Relaxed crystal structures

Ba3CaP2Cl2 (Cm), relaxed in r2SCAN+rVV10:
{"group": "Cm", "cell": {"a": 14.816, "b": 4.523, "c": 7.846, "beta": 100.24}, "sites": [["Ba", "2a", 0, 0, 0], ["Ba", "2a", 0.2364, 0, 0.7434], ["Ba", "2a", 0.5068, 0, 0.495], ["Ca", "2a", 0.7157, 0, 0.2326], ["P", "2a", 0.1255, 0, 0.3617], ["P", "2a", 0.6191, 0, 0.8781], ["Cl", "2a", 0.3573, 0, 0.1351], ["Cl", "2a", 0.8638, 0, 0.5934]]}

Mg2PCl (Pna21), relaxed in r2SCAN+rVV10:
{"group": "Pna2_1", "cell": {"a": 7.377, "b": 8.056, "c": 6.586}, "sites": [["P", "4a", 0.1162, 0.1217, 0], ["Cl", "4a", 0.0867, 0.6238, -0.0007], ["Mg", "4a", 0.0652, 0.106, 0.365], ["Mg", "4a", 0.0722, 0.6479, 0.3907]]}

Be2PCl (Pna21), relaxed in r2SCAN+rVV10:
{"group": "Pna2_1", "cell": {"a": 6.222, "b": 7.045, "c": 5.842}, "sites": [["P", "4a", 0.0933, 0.1241, 0], ["Cl", "4a", 0.0811, 0.6269, 0.0028], ["Be", "4a", 0.0607, 0.1085, 0.3545], ["Be", "4a", 0.0909, 0.6482, 0.388]]}

LiBe2PCl2 (P-3m1), relaxed in r2SCAN+rVV10:
{"group": "P-3m1", "cell": {"a": 3.542, "c": 8.602}, "sites": [["P", "1a", 0, 0, 0], ["Li", "1b", 0, 0, 0.5], ["Be", "2d", "1/3", "2/3", 0.1039], ["Cl", "2d", "1/3", "2/3", 0.3377]]}

NaMg2PBr2 (R-3m), relaxed in r2SCAN+rVV10:
{"group": "R-3m", "cell": {"a": 4.057, "c": 31.75}, "sites": [["P", "3a", 0, 0, 0], ["Na", "3b", 0, 0, 0.5], ["Mg", "6c", 0, 0, 0.298], ["Br", "6c", 0, 0, 0.2193]]}

NaMg2PBr2 (P-3m1), relaxed in r2SCAN+rVV10:
{"group": "P-3m1", "cell": {"a": 3.947, "c": 9.981}, "sites": [["P", "1a", 0, 0, 0], ["Na", "1b", 0, 0, 0.5], ["Mg", "2d", "1/3", "2/3", 0.1188], ["Br", "2d", "2/3", "1/3", 0.3205]]}
